Relaxed structures: amorphous SiO2/HfO2 with an oxide layer of 50% Ga and 50% Pr

Each slab has the added oxide between SiO2 below and HfO2 above. Learned potentials melted, quenched and relaxed it. DFT then relaxed only its middle, for up to 12 steps.

A slab (Ga4Hf24O108Pr4Si24), relaxed in r2SCAN:
164
Lattice="10.5 0 0 0 10.5 0 0 0 29" pbc="T T F"
O 5.556 5.339 5.295
O 2.915 6.08 5.321
O 3.831 10.454 5.334
O 4.749 7.971 5.415
O 6.627 9.704 5.438
O 1.243 9.675 5.569
O 7.293 3.114 5.847
Si 4.431 6.442 5.8
O 9.223 9.119 5.837
Si 5.069 9.499 5.874
O 1.045 4.351 5.955
O 0.517 7.113 5.954
Si 2.395 0.167 6.132
O 1.891 1.73 6.187
Si 1.555 5.878 6.211
O 9.864 2.401 6.258
Si 6.113 4.17 6.293
Si 0.204 8.68 6.345
Si 7.862 9.688 6.515
Si 0.844 2.901 6.692
Si 8.362 2.306 6.824
O 4.822 3.277 6.765
O 8.015 0.734 7.003
O 4.457 6.346 7.414
O 5.171 9.845 7.473
O 6.718 4.893 7.632
O 2.683 10.059 7.619
O 7.599 8.615 7.73
O 1.917 5.953 7.792
O 0.293 8.938 7.952
Si 4.509 2.993 8.345
O 8.348 3.036 8.295
O 0.941 3.118 8.305
O 3.85 1.557 8.544
Si 3.371 5.82 8.477
Si 4.021 10.445 8.454
Si 7.117 3.914 8.875
O 3.652 4.265 8.894
O 5.892 2.955 9.171
Si 7.696 9.339 9.274
Si 0.039 9.816 9.291
O 8.998 10.3 9.264
O 0.914 0.667 9.373
Si 1.016 2.262 9.739
O 6.526 10.316 9.834
O 3.501 6.436 9.979
O 4.051 9.909 9.963
O 7.558 4.759 10.141
O 8.003 8.23 10.436
O 0.124 8.756 10.548
O 2.38 2.491 10.62
O 10.27 2.717 10.723
Si 5.265 0.104 10.835
O 9.511 6.285 10.944
O 4.924 1.678 11.054
Si 9.414 7.92 11.226
Si 8.288 5.37 11.379
Si 3.44 5.748 11.482
Si 3.693 2.617 11.607
O 4.063 4.215 11.645
O 1.845 5.578 11.831
O 0.684 0.845 12.241
Si 10.329 2.208 12.307
O 5.377 9.908 12.259
O 4.175 6.771 12.488
O 7.663 5.183 12.752
O 9.311 8.09 12.824
O 3.477 1.907 13.073
O 8.961 2.079 13.115
O 0.701 3.402 13.077
Ga 4.504 8.408 13.134
Si 1.128 4.989 13.155
Ga 2.111 0.647 13.306
O 10.285 5.79 13.528
O 3.039 9.554 13.549
Si 9.655 7.173 14.164
Hf 5.163 0.303 14.411
O 2.119 4.946 14.394
O 5.544 8.901 14.545
O 6.694 1.451 14.723
Ga 8.51 1.624 14.87
O 1.52 0.933 15.001
O 5.105 4.725 15.058
Pr 7.27 4.729 15.06
O 8.399 6.8 15.112
O 0.2 7.84 15.166
Ga 3.557 5.49 15.422
Pr 1.947 9.2 15.722
O 9.274 0.316 15.848
Pr 1.181 3.007 15.796
O 9.056 3.204 15.884
O 4.109 0.305 16.05
O 3.427 7.215 16.04
O 2.742 4.501 16.803
Pr 9.197 7.304 17.38
O 7.739 5.154 17.462
O 10.488 5.275 17.739
O 0.319 9.185 17.663
Hf 9.49 0.319 17.772
O 2.778 1.977 17.779
O 0.172 2.147 17.791
O 5.317 2.152 17.872
O 4.997 5.538 17.919
Hf 4.092 7.414 17.94
O 5.378 8.997 17.858
O 2.88 9.156 17.875
Hf 4.128 0.346 18.068
Hf 3.952 3.698 18.139
Hf 9.117 3.695 18.084
O 8.154 1.779 18.314
O 8.146 9.467 18.286
O 2.489 7.019 19.093
O 7.715 7.141 19.245
Hf 6.574 5.518 19.261
Hf 1.446 1.998 19.394
Hf 6.567 2.183 19.428
Hf 1.144 5.518 19.383
Hf 6.631 8.862 19.396
Hf 1.415 9.029 19.358
O 2.484 3.889 19.503
O 2.648 0.305 19.649
O 7.758 3.879 19.627
O 0.063 0.283 19.767
O 5.578 0.301 19.757
O 10.441 3.736 19.84
O 0.081 7.309 19.807
O 5.239 7.289 19.835
O 5.236 3.786 19.857
O 1.186 2.031 21.491
O 6.436 2.031 21.488
O 1.187 5.532 21.493
O 6.437 5.533 21.49
O 1.19 9.026 21.495
O 6.438 9.029 21.491
O 3.909 2.039 21.684
O 9.159 2.03 21.683
O 3.908 5.542 21.686
O 9.16 5.534 21.686
O 3.909 9.037 21.686
O 9.161 9.031 21.686
Hf 5.025 0.287 21.972
Hf 10.275 0.282 21.973
Hf 5.024 3.79 21.972
Hf 10.274 3.783 21.973
Hf 5.027 7.288 21.975
Hf 10.278 7.283 21.978
Hf 2.439 2.038 23.074
Hf 7.687 2.031 23.073
Hf 2.439 5.538 23.078
Hf 7.69 5.532 23.075
Hf 2.442 9.036 23.079
Hf 7.69 9.031 23.075
O 1.144 0.288 23.448
O 6.392 0.286 23.447
O 1.143 3.788 23.448
O 6.393 3.786 23.447
O 6.397 7.283 23.449
O 3.585 0.289 23.497
O 8.835 0.281 23.497
O 3.586 3.789 23.498
O 8.834 3.78 23.496
O 1.148 7.282 23.454
O 3.591 7.29 23.505
O 8.839 7.283 23.503

A slab (Ga4Hf24O108Pr4Si24), relaxed in r2SCAN:
164
Lattice="10.5 0 0 0 10.5 0 0 0 29" pbc="T T F"
O 7.792 6.409 5.371
O 9.318 0.576 5.484
O 6.5 4.325 5.524
O 5.131 6.697 5.479
O 0.735 9.336 5.508
O 4.4 3.028 5.561
O 9.634 3.344 5.655
O 1.735 3.892 5.746
O 7.236 1.981 5.809
O 2.828 7.731 5.768
Si 6.416 5.857 5.945
O 10.344 5.91 5.862
Si 8.843 1.992 6.144
Si 5.953 2.95 6.126
O 9.013 8.357 6.124
Si 9.833 9.723 6.221
Si 0.259 4.372 6.265
Si 9.035 6.769 6.326
Si 2.049 9.017 6.366
Si 3.193 3.701 6.474
O 2.794 10.474 6.473
Si 3.943 6.858 6.581
O 3.531 5.275 6.955
O 3.059 2.506 7.596
O 6.294 5.914 7.575
O 9.304 1.963 7.713
O 5.747 2.725 7.715
Si 2.815 0.906 7.826
O 4.352 7.884 7.818
O 1.593 8.544 7.848
O 9.842 10.011 7.821
O 0.318 4.396 7.893
O 8.743 6.346 7.899
Si 10.226 0.905 8.547
O 1.346 0.961 8.517
O 3.918 0.04 8.711
Si 7.461 5.685 8.677
O 7.516 4.09 8.994
Si 6.499 2.852 9.104
Si 4.265 8.965 9.066
O 1.628 6.249 9.156
Si 0.843 4.848 9.337
Si 1.65 7.86 9.334
O 7.216 1.493 9.523
O 1.84 3.712 9.956
O 7.216 6.415 10.04
O 3.059 8.379 9.985
O 5.569 9.153 10.013
O 9.677 0.921 10.075
O 5.485 3.242 10.323
O 0.532 8.243 10.433
O 10.15 4.928 10.468
Si 8.236 1.157 10.765
Si 1.954 2.83 11.311
O 1.639 1.301 11.385
Si 5.955 9.943 11.376
O 7.522 10.339 11.421
O 4.997 0.83 11.527
Si 4.962 2.479 11.674
O 8.232 2.366 11.838
Pr 7.18 5.027 11.755
O 3.462 2.986 11.927
Si 0.546 7.902 12.048
Si 0.004 5.028 12.085
O 0.955 6.315 12.241
O 0.932 3.641 12.4
O 5.854 6.488 12.591
O 9.528 8.076 12.581
O 5.504 9.122 12.692
Pr 2.832 0.046 12.925
O 5.865 3.011 12.876
O 1.565 8.773 12.892
O 9.189 4.996 12.975
Si 5.955 7.739 13.549
Ga 7.616 2.6 13.603
O 7.472 7.958 14.132
Si 9.01 8.457 14.082
Ga 0.647 2.814 14.18
O 9.153 10.038 14.345
O 9.355 2.435 14.43
O 1.657 1.382 14.52
O 7.124 4.084 14.778
O 4.966 7.508 14.763
O 6.822 1.447 14.958
O 0.675 4.411 15.043
O 3.747 2.876 15.064
O 3.731 10.264 15.095
O 9.889 7.651 15.225
Hf 8.598 0.906 15.675
Hf 5.529 3.052 15.692
O 2.366 7.423 15.734
Ga 3.874 8.535 15.717
Pr 9.017 4.783 15.829
Ga 0.847 8.373 16.089
Pr 2.545 5.026 16.158
Hf 2.877 1.203 16.279
O 1.433 10.106 16.674
O 8.656 2.534 16.998
O 1.896 2.782 17.046
O 4.866 4.547 16.962
O 4.902 1.84 17.231
O 8.678 10.208 17.172
O 4.571 8.694 17.368
O 0.703 8.002 17.917
O 7.929 4.738 18.088
O 1.02 4.991 18.052
O 8.003 7.769 18.132
O 3.094 0.666 18.625
O 0.346 1.216 18.718
Hf 1.223 9.987 18.715
Hf 8.079 2.831 18.847
O 3.266 6.225 18.765
Hf 1.163 3.003 18.871
Hf 4.649 4.756 18.902
Hf 8.047 9.607 18.872
O 6.92 0.984 18.987
Hf 4.544 7.908 19.079
Hf 4.921 1.413 19.172
Hf 1.138 6.641 19.223
O 5.865 6.248 19.349
Hf 7.987 6.309 19.325
O 6.058 3.341 19.545
O 3.078 3.507 19.586
O 9.781 3.443 19.66
O 2.693 8.703 19.659
O 6.161 9.037 19.68
O 9.865 9.346 19.688
O 9.861 6.183 19.823
O 1.061 2.27 21.266
O 4.558 2.271 21.266
O 8.059 2.272 21.267
O 1.061 7.522 21.258
O 4.561 7.523 21.258
O 8.062 7.523 21.259
O 1.061 4.797 21.456
O 4.558 4.797 21.453
O 8.06 4.799 21.455
O 1.06 10.049 21.455
O 4.566 10.05 21.454
O 8.064 10.052 21.452
Hf 2.809 3.68 21.748
Hf 6.308 3.683 21.745
Hf 9.809 3.682 21.747
Hf 2.813 8.934 21.738
Hf 6.314 8.934 21.739
Hf 9.811 8.934 21.741
Hf 1.061 1.017 22.849
Hf 4.563 1.018 22.848
Hf 8.063 1.018 22.849
Hf 1.062 6.27 22.843
Hf 4.56 6.27 22.841
Hf 8.061 6.271 22.843
O 2.809 2.311 23.224
O 6.306 2.315 23.221
O 9.813 2.313 23.221
O 2.809 7.563 23.21
O 6.311 7.566 23.213
O 9.814 7.564 23.215
O 2.811 5.12 23.273
O 6.309 5.125 23.267
O 9.81 5.123 23.27
O 2.814 10.368 23.268
O 6.316 10.371 23.27
O 9.809 10.369 23.273

A slab (Ga4Hf24O108Pr4Si24), relaxed in r2SCAN:
164
Lattice="10.5 0 0 0 10.5 0 0 0 29" pbc="T T F"
O 3.676 7.601 5.177
O 3.082 10.198 5.311
O 5.307 5.463 5.392
O 2.122 2.226 5.474
O 2.661 4.949 5.468
O 0.123 4.007 5.669
O 5.762 9.239 5.684
Si 3.829 6.07 5.774
O 0.396 0.261 5.902
O 7.866 4.524 5.926
O 7.292 7.121 5.917
Si 4.127 9.036 5.856
Si 1.979 0.696 6.05
O 8.884 2.026 6.027
Si 1.704 3.715 6.03
O 8.358 9.813 5.981
Si 6.698 5.622 6.273
Si 7.172 8.71 6.35
Si 9.169 3.607 6.351
Si 9.377 0.523 6.479
O 3.804 6.419 7.357
O 4.008 9.13 7.473
O 2.336 0.606 7.644
O 1.901 3.538 7.633
O 6.119 5.39 7.825
O 9.402 3.874 7.936
O 7.287 8.563 7.984
O 9.405 0.626 8.106
O 8.967 6.445 8.22
Si 4.685 5.792 8.548
Si 3.455 10.267 8.468
Si 9.754 5.168 8.841
O 0.86 5.498 8.893
Si 8.414 7.812 8.894
O 4.608 0.813 8.991
Si 2.038 4.351 9.024
O 3.67 4.576 9.057
O 9.746 8.821 9.08
Si 9.885 10.406 9.462
O 2.943 9.491 9.826
O 0.781 0.67 9.926
O 4.889 6.653 9.893
O 1.33 3.356 10.115
O 9.156 4.952 10.339
O 7.771 7.653 10.346
Si 4.632 1.205 10.543
O 8.906 0.166 10.739
Si 1.548 1.893 10.713
O 6.02 1.99 10.73
O 3.181 1.855 10.822
O 2.644 5.754 11.152
Si 4.097 6.406 11.32
Si 3.32 9.383 11.404
O 4.572 10.449 11.639
Si 8.458 7.647 11.822
O 10.053 7.733 11.821
Si 8.727 4.844 11.917
O 3.795 7.939 11.896
Si 6.725 2.364 12.139
O 7.6 3.682 12.059
O 1.062 1.782 12.256
Si 8.617 10.428 12.31
O 5.031 5.606 12.362
O 7.979 6.222 12.444
O 2.076 9.839 12.374
Pr 1.039 6.266 12.641
O 7.892 9 12.592
O 7.643 1.164 12.748
O 10.014 4.605 12.814
Si 1.048 0.407 13.12
O 5.423 2.605 13.1
O 9.988 10.455 13.219
Ga 4.853 4.362 13.631
O 3.157 4.086 14.29
Pr 4.173 1.055 14.414
O 2.239 6.981 14.544
O 1.693 0.661 14.579
O 5.939 4.119 15.137
O 6.451 0.721 15.246
O 4.586 9.33 15.255
O 4.598 6.358 15.436
Ga 3.517 7.914 15.525
Hf 2.558 5.309 15.669
O 0.626 4.693 15.79
O 8.275 5.132 15.84
O 10.139 7.033 15.904
Pr 7.542 2.578 15.985
Ga 6.222 9.657 16.073
Hf 6.293 5.749 16.237
Si 9.801 5.487 16.31
O 3.651 2.003 16.382
O 7.609 8.349 16.357
Ga 9.526 8.511 16.649
Pr 1.205 1.456 16.789
O 2.696 7.603 17.126
O 9.565 2.589 17.183
O 9.895 10.188 17.232
O 3.13 4.707 17.509
O 6.274 1.998 17.844
O 5.874 4.514 17.785
O 9.666 5.2 17.938
O 5.848 6.977 17.867
Hf 4.392 2.903 17.98
O 6.105 9.804 17.954
O 2.322 10.24 18.011
O 9.342 7.999 18.528
Hf 7.282 8.182 18.482
O 2.426 2.62 18.706
Hf 2.559 8.193 18.991
Hf 9.495 2.951 19.125
Hf 9.697 10.222 19.344
Hf 6.332 0.684 19.383
O 0.394 1.34 19.376
O 8.299 1.327 19.43
Hf 2.418 4.95 19.399
O 1.154 6.625 19.411
O 4.483 1.467 19.539
Hf 5.665 5.665 19.479
O 3.825 6.571 19.541
Hf 2.569 0.757 19.643
Hf 9.607 6.121 19.654
O 7.541 6.651 19.781
O 4.312 4.115 19.942
O 8.072 4.112 19.952
O 0.528 4.173 19.979
O 0.897 9.297 20
O 3.909 9.368 19.98
O 7.707 9.491 19.974
O 2.5 0.089 21.607
O 6 0.092 21.601
O 9.491 0.091 21.604
O 2.502 5.341 21.611
O 6.004 5.343 21.613
O 9.493 5.342 21.615
O 2.504 2.812 21.8
O 6.001 2.815 21.805
O 9.499 2.815 21.803
O 2.503 8.062 21.803
O 6.006 8.061 21.806
O 9.502 8.061 21.803
Hf 0.752 3.928 22.092
Hf 4.253 3.928 22.094
Hf 7.75 3.932 22.097
Hf 0.752 9.177 22.088
Hf 4.255 9.176 22.087
Hf 7.752 9.178 22.087
Hf 2.502 1.339 23.19
Hf 6.001 1.337 23.19
Hf 9.498 1.341 23.189
Hf 2.503 6.591 23.195
Hf 6.004 6.591 23.2
Hf 9.502 6.592 23.199
O 0.745 0.044 23.56
O 4.254 0.042 23.56
O 7.747 0.045 23.561
O 0.753 2.485 23.612
O 4.249 2.484 23.619
O 7.75 2.487 23.619
O 0.753 5.295 23.567
O 4.253 5.294 23.569
O 7.75 5.295 23.577
O 0.753 7.737 23.617
O 4.253 7.736 23.617
O 7.755 7.739 23.621

A slab (Ga4Hf24O108Pr4Si24), relaxed in r2SCAN:
164
Lattice="10.5 0 0 0 10.5 0 0 0 29" pbc="T T F"
O 2.317 4.683 5.188
O 4.77 3.497 5.381
O 10.159 4.002 5.35
O 4.715 6.122 5.458
O 7.372 3.883 5.74
Si 3.841 4.795 5.78
O 1.594 2.268 5.962
Si 1.159 3.825 5.976
O 6.919 7.622 5.992
O 6.469 1.469 6.213
O 2.811 0.039 6.334
Si 6.066 3.047 6.264
Si 8.874 3.632 6.302
O 8.157 9.908 6.335
Si 5.41 7.195 6.468
O 4.389 8.449 6.536
O 8.982 2.022 6.595
O 9.612 7.793 6.748
Si 7.846 0.887 6.891
Si 8.081 8.376 6.876
Si 2.26 1.358 7.11
Si 3.17 9.232 7.227
O 3.602 4.779 7.379
O 1.856 8.238 7.394
O 1.033 4.197 7.563
O 8.996 4.578 7.624
O 5.712 3.369 7.836
O 3.384 2.216 7.923
Si 0.318 7.854 7.869
O 5.585 6.609 7.983
O 1.217 0.791 8.213
Si 4.162 3.597 8.322
O 7.567 8.204 8.435
O 7.768 0.681 8.476
Si 10.361 4.846 8.477
O 0.245 6.421 8.643
O 3.718 9.927 8.603
O 10.392 9.069 8.846
Si 6.378 7.404 9.229
Si 0.541 10.434 9.371
O 3.907 3.992 9.835
O 10.174 4.055 9.902
O 5.266 8.294 9.911
Si 8.275 0.896 9.957
O 9.864 0.732 10.092
Si 3.393 10.357 10.143
O 3.666 1.445 10.42
O 1.743 10.175 10.44
O 7.133 6.648 10.521
O 7.901 2.281 10.779
Si 3.191 2.936 10.798
O 1.615 2.757 10.858
O 7.353 10.489 10.983
Si 0.261 3.57 11.388
Ga 4.699 8.108 11.648
O 3.885 9.788 11.565
Si 7.068 1.352 11.859
O 5.607 1.953 11.992
O 3.548 6.827 11.982
Si 7.401 7.15 12.072
O 0.605 4.855 12.215
O 8.916 7.786 12.215
O 3.635 3.546 12.267
O 10.255 2.36 12.442
O 6.296 8.204 12.602
Pr 2.013 0.501 12.909
Si 4.799 2.755 13.117
O 7.289 5.85 13.126
O 10.155 10.103 13.162
Pr 2.387 5.62 13.336
O 7.607 1.15 13.367
Si 9.738 8.528 13.408
O 0.707 7.79 13.638
Ga 9.451 1.317 13.709
O 3.93 1.688 13.94
O 5.79 3.734 13.919
O 2.734 9.452 14.25
Si 6.269 5.267 14.255
O 4.922 6.096 14.487
O 8.702 8.376 14.71
Si 1.74 8.367 14.849
O 1.465 1.408 15.308
O 2.763 4.088 15.262
O 10.075 5.537 15.287
O 2.656 7.093 15.314
Pr 6.954 10.33 15.356
O 9.172 1.105 15.49
O 7.069 5.302 15.701
Hf 3.183 2.305 15.813
Hf 8.712 6.688 15.854
Ga 4.426 7.145 15.901
O 0.737 8.819 15.976
O 5.618 8.522 16.219
O 5.21 1.486 16.291
Hf 0.161 1.193 16.961
Pr 0.997 4.929 16.994
O 10.105 3.09 17.381
O 9.823 6.98 17.492
O 9.582 9.983 17.499
O 2.291 2.785 17.568
O 4.608 6.271 17.621
O 7.438 3.314 17.727
O 7.339 6.936 17.659
Hf 6.328 5.059 17.817
O 1.925 6.995 17.816
O 1.746 10.39 17.819
O 6.937 10.362 17.761
Hf 0.619 8.605 17.985
Hf 6.047 1.808 18.087
Ga 6.118 8.57 18.086
O 4.948 3.646 18.308
O 4.422 8.713 18.853
O 9.854 1.35 19.135
Hf 8.959 3.167 19.111
O 4.48 1.285 19.173
Hf 3.272 6.917 19.167
Hf 8.568 10.26 19.232
Hf 3.234 3.098 19.286
O 9.749 5.019 19.251
Hf 8.706 6.772 19.285
Hf 3.085 10.325 19.295
O 2.506 5 19.576
O 9.774 8.522 19.574
O 7.347 1.558 19.727
O 7.09 5.248 19.652
O 7.199 8.526 19.685
O 2.02 8.556 19.753
O 2.062 1.539 19.86
O 3.219 3.29 21.384
O 8.47 3.287 21.387
O 3.214 6.798 21.382
O 8.466 6.786 21.386
O 3.221 10.289 21.38
O 8.472 10.282 21.388
O 0.693 3.29 21.576
O 5.946 3.289 21.581
O 0.69 6.791 21.575
O 5.941 6.789 21.578
O 0.695 10.289 21.575
O 5.946 10.288 21.58
Hf 1.811 1.54 21.865
Hf 7.061 1.538 21.873
Hf 1.808 5.042 21.866
Hf 7.058 5.04 21.872
Hf 1.81 8.54 21.864
Hf 7.059 8.538 21.871
Hf 4.474 3.288 22.968
Hf 9.726 3.287 22.968
Hf 4.471 6.79 22.966
Hf 9.724 6.788 22.968
Hf 4.474 10.287 22.965
Hf 9.729 10.286 22.967
O 3.182 1.541 23.337
O 8.435 1.54 23.343
O 3.179 5.044 23.337
O 8.432 5.04 23.342
O 3.181 8.545 23.337
O 8.432 8.537 23.344
O 0.375 1.537 23.388
O 5.622 1.538 23.394
O 0.372 5.039 23.391
O 5.619 5.039 23.394
O 0.374 8.539 23.391
O 5.622 8.536 23.393

A slab (Ga4Hf24O108Pr4Si24), relaxed in r2SCAN:
164
Lattice="10.5 0 0 0 10.5 0 0 0 29" pbc="T T F"
O 1.498 8.148 5.14
O 9.318 9.075 5.242
O 4.139 8.991 5.27
O 6.758 9.815 5.51
O 3.448 6.298 5.56
Si 2.994 7.885 5.743
Si 0.307 8.926 5.931
O 0.81 10.486 6.035
Si 5.265 9.789 6.196
Si 8.231 9.89 6.168
O 5.073 0.924 6.37
O 8.931 0.849 6.56
O 4.364 3.748 6.601
O 0.397 2.699 6.812
Si 3.603 5.219 6.821
Si 0.012 1.104 6.923
Si 4.455 2.186 7.207
O 2.082 4.79 7.251
O 10.45 8.149 7.35
O 2.952 1.601 7.406
O 2.825 8.132 7.351
O 5.263 8.869 7.573
O 8.076 9.159 7.601
Si 1.056 3.74 7.921
O 4.382 6.175 7.929
O 8.307 6.559 8.021
Si 4.171 7.804 8.209
Si 9.045 8.014 8.179
O 0.596 0.721 8.421
O 5.297 2.321 8.606
Si 2.056 1.378 8.739
O 6.665 4.502 8.722
O 10.365 4.466 8.728
O 1.798 2.921 9.116
Si 7.645 5.719 9.295
Si 5.519 3.636 9.579
O 4.327 7.973 9.806
O 9.148 8.421 9.77
O 2.801 0.592 9.925
O 4.044 4.217 10.142
O 6.613 6.642 10.15
Si 10.191 4.378 10.317
O 8.619 0.489 10.385
O 8.863 5.359 10.354
O 6.619 9.232 10.378
Si 8.208 9.444 10.616
O 9.638 2.911 10.717
Si 5.718 7.883 10.673
O 6.313 3.236 10.913
O 1.222 4.656 10.867
Si 2.753 4.051 11.226
Si 3.114 0.923 11.511
Si 9.111 1.603 11.462
O 2.674 2.488 11.684
O 4.599 0.603 11.969
O 8.318 9.195 12.244
O 5.425 7.824 12.251
O 10.268 1.02 12.375
Si 6.958 3.286 12.37
O 2.14 10.483 12.44
O 7.863 1.931 12.472
O 7.799 4.627 12.633
O 3.025 4.884 12.608
O 9.324 6.865 12.919
O 10.358 4.489 13.207
Si 0.765 0.161 13.271
Si 9.024 5.343 13.432
Si 9.196 8.4 13.387
Pr 5.883 9.953 13.364
O 5.808 3.214 13.472
O 0.106 9.187 13.535
Ga 1.527 4.917 13.809
Pr 4.346 6.586 14.111
O 1.886 6.667 14.266
O 1.124 0.921 14.647
O 8.306 8.458 14.731
O 4.378 8.937 14.651
Si 5.379 3.039 15.016
O 8.503 5.429 14.967
O 5.066 1.457 15.303
O 1.689 3.781 15.311
O 4.282 4.19 15.265
Ga 0.578 2.33 15.824
O 9.33 2.598 15.778
O 6.118 6.439 15.77
Pr 3.073 10.467 15.835
Ga 1.53 7.239 15.999
O 6.611 3.194 16.099
Ga 8.307 3.969 16.196
Hf 8.148 7.164 16.292
O 3.296 6.404 16.398
O 0.028 6.355 16.552
O 1.61 8.914 16.681
Hf 2.957 4.437 16.875
O 1.298 1.545 17.342
O 6.735 8.174 17.416
Hf 5.987 1.61 17.534
O 8.333 5.242 17.546
Hf 5.188 6.828 17.539
O 4.51 0.142 17.603
O 4.214 3.025 17.661
O 9.182 8.139 17.79
O 1.121 4.194 17.925
O 7.377 0.269 18.061
Hf 10.312 5.788 18.53
O 4.096 8.116 18.641
O 7.446 2.792 18.675
O 3.833 5.454 18.653
Pr 0.457 9.538 18.727
O 6.357 6.391 19.128
O 1.33 6.947 19.11
Hf 0.996 2.545 19.185
Hf 7.646 8.159 19.267
O 9.927 1.314 19.371
Hf 7.59 4.775 19.539
Hf 4.181 10.208 19.525
O 2.716 1.428 19.573
O 5.431 1.45 19.582
Hf 7.999 1.047 19.722
Hf 4.11 3.08 19.677
O 8.831 6.554 19.738
O 9.579 4.11 19.878
Hf 3.112 6.926 19.876
O 2.45 9.125 20.128
O 5.949 9.294 20.129
O 8.981 9.505 20.082
O 2.319 3.897 20.172
O 5.782 4.06 20.21
O 0.582 0.209 21.745
O 4.067 0.202 21.74
O 7.587 0.204 21.745
O 0.584 5.459 21.74
O 4.084 5.455 21.743
O 7.565 5.458 21.745
O 0.578 2.936 21.942
O 4.076 2.926 21.926
O 7.572 2.932 21.932
O 0.582 8.182 21.932
O 4.08 8.178 21.934
O 7.584 8.182 21.942
Hf 2.33 4.049 22.224
Hf 9.325 4.047 22.225
Hf 5.822 4.051 22.227
Hf 2.331 9.299 22.226
Hf 5.83 9.293 22.224
Hf 9.334 9.3 22.231
Hf 0.579 1.463 23.329
Hf 4.074 1.462 23.321
Hf 7.575 1.465 23.323
Hf 0.582 6.715 23.323
Hf 4.08 6.711 23.327
Hf 7.579 6.711 23.329
O 2.326 0.171 23.701
O 5.825 0.171 23.687
O 9.332 0.173 23.703
O 2.332 5.422 23.695
O 5.825 5.419 23.706
O 9.327 5.421 23.691
O 2.332 2.613 23.752
O 5.822 2.611 23.752
O 9.321 2.612 23.751
O 2.329 7.863 23.753
O 5.829 7.861 23.754
O 9.335 7.861 23.755

A slab (Ga4Hf24O108Pr4Si24), relaxed in r2SCAN:
164
Lattice="10.5 0 0 0 10.5 0 0 0 29" pbc="T T F"
O 9.98 6.447 5.119
O 8.835 9.25 5.14
O 8.344 1.584 5.547
O 1.002 4.284 5.466
Si 9.176 7.733 5.758
O 4.013 0.08 5.921
O 3.7 4.014 5.883
O 8.813 4.104 5.861
O 5.351 8.254 5.914
O 2.123 1.965 5.986
Si 10.143 5.045 5.96
O 7.734 7.048 5.95
Si 8.335 0.041 6.069
O 6.27 3.27 6.131
Si 2.203 3.553 6.291
O 1.362 9.98 6.345
Si 7.845 2.907 6.382
O 6.756 10.362 6.408
O 5.545 5.747 6.501
Si 5.262 9.753 6.537
Si 2.582 0.539 6.574
Si 6.294 7.138 6.631
Si 5.084 4.227 6.699
O 10.095 8.07 7.055
O 9.394 0.018 7.324
Si 0.196 9.522 7.41
O 10.331 5.324 7.562
O 1.98 3.914 7.879
O 7.871 2.614 7.997
O 4.989 9.603 8.124
O 2.798 0.661 8.173
O 6.611 7.559 8.178
O 4.756 4.007 8.269
Si 0.583 4.335 8.609
O 10.26 2.956 8.782
O 0.914 9.46 8.859
Si 8.856 2.175 9.219
Si 2.156 10.452 9.526
O 9.105 0.705 9.662
Si 5.034 9.731 9.704
Si 4.999 4.619 9.759
Si 6.735 7.288 9.77
O 0.911 5.259 9.88
O 5.808 0.654 10.047
O 6.161 5.743 9.951
O 3.603 5.308 10.13
O 3.483 9.747 10.209
O 8.178 7.633 10.327
O 5.701 8.431 10.379
O 7.816 2.553 10.644
O 5.313 3.278 10.646
O 1.434 0.543 10.809
Pr 9.633 9.376 10.809
Si 6.213 1.98 10.888
Si 2.191 5.249 10.897
O 2.067 3.787 11.586
O 2.112 6.471 11.933
O 6.042 1.482 12.447
Ga 8.663 2.48 12.53
O 8.653 0.622 12.645
O 10.451 2.669 12.647
O 0.232 9.24 12.808
Si 1.336 3.378 12.953
O 6.517 9.24 13.002
Pr 2.124 0.145 13.121
O 7.632 3.87 13.123
O 6.964 6.522 13.185
O 3.965 4.738 13.382
O 4.456 7.581 13.406
Si 6.026 0.221 13.504
Si 6.029 7.774 13.623
O 1.029 4.815 13.734
Hf 2.979 6.308 13.727
O 2.329 2.448 13.834
Ga 9.615 10.229 13.905
Si 7.466 5.188 14.047
O 4.511 0.123 14.129
O 9.017 5.626 14.566
O 7.026 0.601 14.757
Si 0.096 5.599 14.824
O 0.508 0.324 14.963
O 2.512 9.055 15.031
Pr 4.221 3.353 15.095
O 1.016 6.931 15.073
O 6.217 7.992 15.24
O 6.4 5 15.279
O 9.183 8.981 15.317
O 8.705 2.563 15.383
O 3.343 5.508 15.793
Ga 3.967 9.867 15.838
Si 7.527 1.641 15.988
Hf 0.757 9.086 16.024
O 0.405 4.777 16.214
Hf 7.425 9.276 16.284
O 3.408 1.057 16.501
O 6.174 2.323 16.587
Ga 9.791 3.32 16.605
O 5.515 10.046 16.848
O 8.124 0.54 16.996
Pr 5.469 6.403 17.025
Hf 1.988 6.1 17.194
O 3.555 8.139 17.365
O 0.49 7.498 17.591
O 1.259 10.109 17.65
O 0.508 2.503 17.717
O 7.304 7.979 17.752
O 8.632 3.889 17.867
O 3.778 2.904 17.973
Hf 5.262 1.216 18.139
Hf 2.139 1.322 18.05
O 3.528 5.704 18.442
O 1.036 5.228 18.802
O 5.932 5.036 18.941
O 3.635 0.192 19.051
O 6.579 0.15 19.195
Hf 3.529 8.71 19.276
Hf 0.112 3.562 19.495
Hf 4.153 4.104 19.471
Hf 7.625 4.107 19.526
Hf 0.028 6.925 19.467
Hf 7.128 8.876 19.567
O 1.898 2.572 19.917
O 5.601 2.637 19.854
O 9.208 5.318 19.918
O 5.352 7.97 19.879
O 1.908 7.731 19.975
O 8.952 8.023 19.986
O 8.942 2.567 20.056
O 0.221 3.829 21.627
O 3.719 3.828 21.631
O 7.224 3.833 21.633
O 0.225 9.079 21.64
O 3.734 9.082 21.638
O 7.23 9.083 21.643
O 0.226 1.305 21.822
O 3.725 1.306 21.828
O 7.226 1.309 21.834
O 0.226 6.558 21.826
O 3.725 6.559 21.825
O 7.225 6.559 21.833
Hf 1.974 2.423 22.112
Hf 5.474 2.424 22.119
Hf 8.977 2.424 22.115
Hf 1.976 7.674 22.12
Hf 5.477 7.675 22.125
Hf 8.977 7.678 22.125
Hf 0.223 5.088 23.21
Hf 3.722 5.088 23.212
Hf 7.224 5.089 23.217
Hf 0.228 10.342 23.218
Hf 3.727 10.34 23.219
Hf 7.227 10.341 23.224
O 1.974 0.992 23.643
O 5.474 0.991 23.648
O 8.98 0.992 23.645
O 1.972 3.799 23.581
O 5.473 3.798 23.586
O 8.974 3.8 23.584
O 1.974 6.238 23.641
O 5.471 6.238 23.648
O 8.976 6.239 23.645
O 1.979 9.049 23.589
O 5.477 9.052 23.594
O 8.977 9.051 23.597
